Relaxed structures: P-62m TaN(11-20) on Fd-3m Ti2C(110)

2 cells of TaN(11-20) on 1 of Ti2C(110), with [0001] along [1-10]; the film is strained by +4.8% and −4.2% in the plane and +0.6% along its normal. The learned potential PET-MAD placed the film on the substrate, for up to three pairs of terminations. DFT then relaxed up to 6 Å on each side of the interface, with the rest of the substrate held and the rest of the film rigid, and the same atoms of each slab alone.

The interface (16 C, 30 N, 30 Ta and 32 Ti atoms), relaxed in r2SCAN+rVV10:
108
Lattice="6.0895 0 0 0 8.6118 0 0 0 38.4" pbc="T T F"
C 0.01 3.021 7.215
C 3.052 7.747 7.21
Ti 3.042 1.04 7.282
Ti 6.088 1.114 7.279
Ti 1.422 3.2 8.608
Ti 4.675 3.202 8.604
Ti 1.631 7.561 8.602
Ti 4.467 7.564 8.604
C 1.525 1.073 8.668
C 4.568 1.076 8.666
Ti 3.046 1.043 10.13
Ti 0.002 1.108 10.127
C 0.003 3.234 10.131
C 3.048 7.528 10.129
Ti 0.001 5.34 10.242
Ti 3.044 5.425 10.243
Ti 1.453 3.279 11.658
Ti 4.636 3.278 11.656
C 1.524 5.38 11.672
C 4.568 5.381 11.673
Ti 1.589 7.486 11.654
Ti 4.499 7.486 11.658
Ti 0 5.331 13.103
Ti 3.045 5.434 13.103
Ti 3.045 1.025 13.248
Ti 0 1.127 13.248
C 0 3.229 13.175
C 3.045 7.535 13.175
C 1.522 1.077 14.692
C 4.567 1.076 14.692
Ti 1.44 3.149 14.714
Ti 4.648 3.149 14.712
Ti 1.603 7.616 14.712
Ti 4.485 7.616 14.713
Ti 3.044 1.061 16.135
Ti 6.089 1.091 16.135
Ti 6.088 5.248 16.095
Ti 3.043 5.517 16.095
C 6.088 3.142 16.3
C 3.043 7.622 16.299
C 1.52 5.382 17.411
C 4.565 5.383 17.411
Ti 1.434 3.13 17.923
Ti 4.652 3.13 17.923
Ti 1.608 7.636 17.922
Ti 4.478 7.636 17.922
Ti 3.043 5.221 18.752
Ti 6.088 5.547 18.751
N 6.087 2.928 19.519
N 3.043 3.03 19.461
N 6.087 7.736 19.46
N 3.043 7.837 19.518
Ta 6.087 1.046 20.433
Ta 3.043 1.107 20.432
N 3.042 5.394 20.611
N 6.087 5.371 20.61
Ta 1.512 3.893 20.837
Ta 4.573 3.893 20.837
Ta 1.528 6.872 20.836
Ta 4.557 6.872 20.836
N 3.043 3.627 22.35
N 6.087 7.14 22.349
N 6.088 3.622 22.359
N 3.042 7.145 22.358
N 3.042 1.078 22.571
N 6.087 1.077 22.571
Ta 1.522 2.476 23.302
Ta 4.564 2.476 23.302
Ta 3.042 5.385 23.339
Ta 6.087 5.382 23.339
Ta 1.519 8.29 23.301
Ta 4.566 8.29 23.301
N 3.044 2.745 24.863
N 6.088 2.745 24.863
N 3.041 8.021 24.86
N 6.086 8.021 24.86
N 3.042 5.384 25.369
N 6.087 5.384 25.369
Ta 1.52 3.939 25.909
Ta 4.564 3.939 25.909
Ta 1.519 6.827 25.91
Ta 4.564 6.827 25.91
Ta 3.042 1.076 25.954
Ta 6.087 1.076 25.954
N 3.043 3.755 27.52
N 6.088 3.755 27.52
N 3.044 7.016 27.525
N 6.088 7.016 27.525
N 3.042 1.083 27.945
N 6.087 1.083 27.945
Ta 1.52 2.525 28.498
Ta 4.565 2.525 28.498
Ta 1.52 8.251 28.499
Ta 4.565 8.251 28.499
Ta 3.044 5.385 28.692
Ta 6.088 5.385 28.692
N 0.001 2.621 30.08
N 3.045 2.621 30.08
N 3.042 8.167 30.084
N 6.087 8.167 30.084
Ta 1.522 3.946 30.94
Ta 4.567 3.946 30.94
Ta 1.52 6.846 30.948
Ta 4.565 6.846 30.948
N 0 5.397 31.072
N 3.045 5.397 31.072
Ta 3.043 1.089 31.324
Ta 6.088 1.089 31.324

The strained slab of P-62m TaN(11-20) alone (30 N and 30 Ta atoms), relaxed in r2SCAN+rVV10:
60
Lattice="6.0895 0 0 0 8.6118 0 0 0 25.6" pbc="T T F"
N 3.038 2.754 7.028
N 6.083 2.754 7.028
N 3.038 8.033 7.028
N 6.083 8.033 7.028
N 3.038 5.394 7.433
N 6.083 5.394 7.433
Ta 1.516 3.903 7.873
Ta 4.561 3.903 7.873
Ta 1.516 6.884 7.872
Ta 4.561 6.884 7.872
Ta 3.038 1.088 7.992
Ta 6.083 1.088 7.992
N 3.038 3.707 9.555
N 6.083 3.707 9.555
N 3.038 7.08 9.555
N 6.082 7.08 9.555
N 3.038 1.088 10.036
N 6.082 1.088 10.036
Ta 1.516 2.538 10.58
Ta 4.561 2.538 10.58
Ta 3.038 5.394 10.607
Ta 6.083 5.394 10.607
Ta 1.515 8.251 10.579
Ta 4.56 8.251 10.579
N 3.039 2.757 12.143
N 6.084 2.757 12.143
N 3.037 8.032 12.14
N 6.081 8.032 12.14
N 3.038 5.395 12.649
N 6.083 5.395 12.649
Ta 3.038 1.088 13.234
Ta 6.082 1.088 13.234
Ta 1.515 3.95 13.188
Ta 4.56 3.95 13.188
Ta 1.515 6.838 13.19
Ta 4.559 6.838 13.19
N 3.038 3.766 14.8
N 6.083 3.766 14.8
N 3.039 7.028 14.805
N 6.084 7.028 14.805
N 3.038 1.094 15.225
N 6.082 1.094 15.225
Ta 1.516 2.536 15.778
Ta 4.561 2.536 15.778
Ta 1.516 8.263 15.778
Ta 4.56 8.263 15.778
Ta 3.039 5.396 15.972
Ta 6.084 5.396 15.972
N 3.041 2.632 17.359
N 6.085 2.632 17.359
N 3.038 8.179 17.363
N 6.082 8.179 17.363
Ta 1.517 3.958 18.22
Ta 4.562 3.958 18.22
Ta 1.515 6.857 18.228
Ta 4.56 6.857 18.228
N 3.04 5.409 18.352
N 6.085 5.409 18.352
Ta 3.038 1.1 18.604
Ta 6.083 1.1 18.604

The interface (16 C, 30 N, 30 Ta and 32 Ti atoms), relaxed in r2SCAN+rVV10:
108
Lattice="6.0895 0 0 0 8.6118 0 0 0 38.4" pbc="T T F"
C 0.007 3.052 6.944
Ti 3.046 0.985 7.05
Ti 0.002 1.136 6.992
Ti 1.427 3.211 8.32
Ti 4.669 3.213 8.314
C 1.526 1.091 8.407
C 4.57 1.091 8.404
Ti 1.596 7.594 8.408
Ti 4.496 7.596 8.406
Ti 3.048 1.032 9.864
Ti 0.003 1.127 9.856
C 0.002 3.244 9.857
C 3.047 7.522 9.876
Ti 0 5.336 9.976
Ti 3.045 5.428 9.959
Ti 1.452 3.28 11.388
Ti 4.637 3.279 11.385
C 1.524 5.381 11.403
C 4.568 5.381 11.403
Ti 1.589 7.486 11.393
Ti 4.5 7.486 11.395
Ti 0 5.331 12.836
Ti 3.045 5.434 12.836
C 0 3.229 12.908
C 3.045 7.535 12.908
Ti 3.045 1.025 12.98
Ti 0 1.127 12.98
C 1.509 1.075 14.39
C 4.581 1.075 14.39
Ti 1.585 7.59 14.408
Ti 4.504 7.59 14.409
Ti 1.423 3.161 14.5
Ti 4.666 3.161 14.499
Ti 3.045 1.044 15.796
Ti 0 1.058 15.849
C 3.044 7.579 15.902
Ti 3.044 5.541 15.998
Ti 0 5.159 16.062
C 0 3.076 16.182
C 1.504 5.593 17.318
C 4.585 5.593 17.318
Ti 1.63 7.816 17.561
Ti 4.459 7.816 17.561
C 3.044 0.986 17.87
Ti 1.526 2.585 17.977
Ti 4.563 2.585 17.978
Ti 3.045 5.163 18.668
Ti 0 5.6 18.753
N 1.39 7.784 19.575
N 4.699 7.784 19.575
Ta 3.044 0.572 19.834
N 1.517 4.657 19.925
N 4.572 4.657 19.925
N 1.45 2.009 20.004
N 4.639 2.009 20.004
Ta 0 0.458 20.67
Ta 0 3.404 20.78
Ta 3.044 3.396 20.807
Ta 1.619 6.375 20.982
Ta 4.47 6.375 20.982
N 1.459 0.167 22.297
N 4.63 0.167 22.297
N 1.528 3.538 22.39
N 4.56 3.538 22.39
N 1.519 6.203 22.967
N 4.57 6.203 22.967
Ta 1.522 1.837 23.416
Ta 4.567 1.837 23.416
Ta 3.044 4.742 23.444
Ta 6.089 4.734 23.434
Ta 0 7.667 23.428
Ta 3.045 7.685 23.387
N 1.521 4.533 24.971
N 4.566 4.533 24.971
N 1.523 7.869 24.975
N 4.568 7.869 24.975
N 1.522 1.896 25.48
N 4.567 1.896 25.48
Ta 3.044 0.451 26.02
Ta 6.089 0.451 26.02
Ta 3.044 3.339 26.022
Ta 6.089 3.339 26.022
Ta 1.522 6.2 26.066
Ta 4.567 6.2 26.066
N 1.523 0.267 27.631
N 4.567 0.267 27.631
N 1.523 3.529 27.636
N 4.568 3.529 27.636
N 1.522 6.207 28.056
N 4.567 6.207 28.056
Ta 0 4.763 28.61
Ta 3.045 4.763 28.61
Ta 0 7.649 28.609
Ta 3.045 7.649 28.609
Ta 1.523 1.897 28.803
Ta 4.568 1.897 28.803
N 1.522 4.68 30.195
N 4.567 4.68 30.195
N 1.525 7.745 30.191
N 4.57 7.745 30.191
Ta 0.002 0.459 31.052
Ta 3.047 0.459 31.052
Ta 0 3.358 31.06
Ta 3.045 3.358 31.06
N 1.525 1.909 31.183
N 4.57 1.909 31.183
Ta 1.523 6.213 31.436
Ta 4.568 6.213 31.436
